Relaxed crystal structures

Mg3Bi2 (P-3m1), relaxed in HSEsol:
{"group": "P-3m1", "cell": {"a": 4.636, "c": 7.31}, "sites": [["Mg", "1a", 0, 0, 0], ["Mg", "2d", "1/3", "2/3", 0.37], ["Bi", "2d", "1/3", "2/3", 0.7782]]}

SrMg2Bi2 (P-3m1), relaxed in HSEsol:
{"group": "P-3m1", "cell": {"a": 4.774, "c": 7.9}, "sites": [["Sr", "1a", 0, 0, 0], ["Mg", "2d", "1/3", "2/3", 0.6265], ["Bi", "2d", "1/3", "2/3", 0.2528]]}

NaMgBi (P4/nmm), relaxed in HSEsol:
{"group": "P4/nmm", "origin": 2, "cell": {"a": 4.686, "c": 7.743}, "sites": [["Mg", "2a", 0.75, 0.25, 0], ["Na", "2c", 0.25, 0.25, 0.6458], ["Bi", "2c", 0.25, 0.25, 0.2306]]}

CsKMg2Bi2 (P4/nmm), relaxed in HSEsol:
{"group": "P4/nmm", "origin": 2, "cell": {"a": 4.917, "c": 17.354}, "sites": [["Mg", "4f", 0.75, 0.25, 0.2381], ["K", "2c", 0.25, 0.25, 0.0723], ["Cs", "2c", 0.25, 0.25, 0.577], ["Bi", "2c", 0.25, 0.25, 0.3348], ["Bi", "2c", 0.25, 0.25, 0.8591]]}

LiSrMg3Bi3 (R3m), relaxed in HSEsol:
{"group": "R3m", "cell": {"a": 4.771, "c": 35.365}, "sites": [["Bi", "3a", 0, 0, 0], ["Bi", "3a", 0, 0, 0.2232], ["Bi", "3a", 0, 0, 0.7765], ["Sr", "3a", 0, 0, 0.4985], ["Mg", "3a", 0, 0, 0.0842], ["Mg", "3a", 0, 0, 0.9155], ["Mg", "3a", 0, 0, 0.3059], ["Li", "3a", 0, 0, 0.6958]]}

CsMg4Bi3 (P4/mmm), relaxed in HSEsol:
{"group": "P4/mmm", "cell": {"a": 4.773, "c": 11.516}, "sites": [["Cs", "1b", 0, 0, 0.5], ["Mg", "4i", 0, 0.5, 0.1619], ["Bi", "1a", 0, 0, 0], ["Bi", "2h", 0.5, 0.5, 0.3018]]}

CsLiMg2Bi2 (P4/nmm), relaxed in HSEsol:
{"group": "P4/nmm", "origin": 2, "cell": {"a": 4.87, "c": 15.763}, "sites": [["Li", "2a", 0.75, 0.25, 0], ["Mg", "4f", 0.75, 0.25, 0.2102], ["Bi", "2c", 0.25, 0.25, 0.1038], ["Bi", "2c", 0.25, 0.25, 0.6826], ["Cs", "2c", 0.25, 0.25, 0.4145]]}

KLiMg2Bi2 (P4/nmm), relaxed in HSEsol:
{"group": "P4/nmm", "origin": 2, "cell": {"a": 4.811, "c": 15.086}, "sites": [["Li", "2a", 0.75, 0.25, 0], ["Mg", "4f", 0.75, 0.25, 0.2217], ["Bi", "2c", 0.25, 0.25, 0.1095], ["Bi", "2c", 0.25, 0.25, 0.6643], ["K", "2c", 0.25, 0.25, 0.416]]}

RbLiMg2Bi2 (P4/nmm), relaxed in HSEsol:
{"group": "P4/nmm", "origin": 2, "cell": {"a": 4.845, "c": 15.377}, "sites": [["Li", "2a", 0.75, 0.25, 0], ["Mg", "4f", 0.75, 0.25, 0.2164], ["Bi", "2c", 0.25, 0.25, 0.1069], ["Bi", "2c", 0.25, 0.25, 0.6728], ["Rb", "2c", 0.25, 0.25, 0.4146]]}

CsLiMg2Bi2 (Pmm2), relaxed in HSEsol:
{"group": "Pmm2", "cell": {"a": 4.864, "b": 4.895, "c": 15.812}, "sites": [["Mg", "1c", 0.5, 0, 0.004], ["Li", "1b", 0, 0.5, 0.0009], ["Li", "1c", 0.5, 0, 0.2162], ["Mg", "1b", 0, 0.5, 0.2104], ["Mg", "1c", 0.5, 0, 0.7799], ["Mg", "1b", 0, 0.5, 0.7824], ["Bi", "1a", 0, 0, 0.0991], ["Bi", "1d", 0.5, 0.5, 0.8897], ["Bi", "1d", 0.5, 0.5, 0.3108], ["Bi", "1a", 0, 0, 0.6768], ["Cs", "1a", 0, 0, 0.4036], ["Cs", "1d", 0.5, 0.5, 0.569]]}

CsLiMg2Bi2 (C2/m), relaxed in HSEsol:
{"group": "C2/m", "cell": {"a": 15.987, "b": 4.816, "c": 11.643, "beta": 117.14}, "sites": [["Bi", "4i", 0.8329, 0, 0.9089], ["Bi", "4i", 0.5179, 0, 0.311], ["Mg", "4i", 0.3442, 0, 0.0745], ["Mg", "4i", 1.0044, 0, 0.1686], ["Li", "4i", 0.6101, 0, 0.1566], ["Cs", "4i", 0.8522, 0, 0.3942]]}
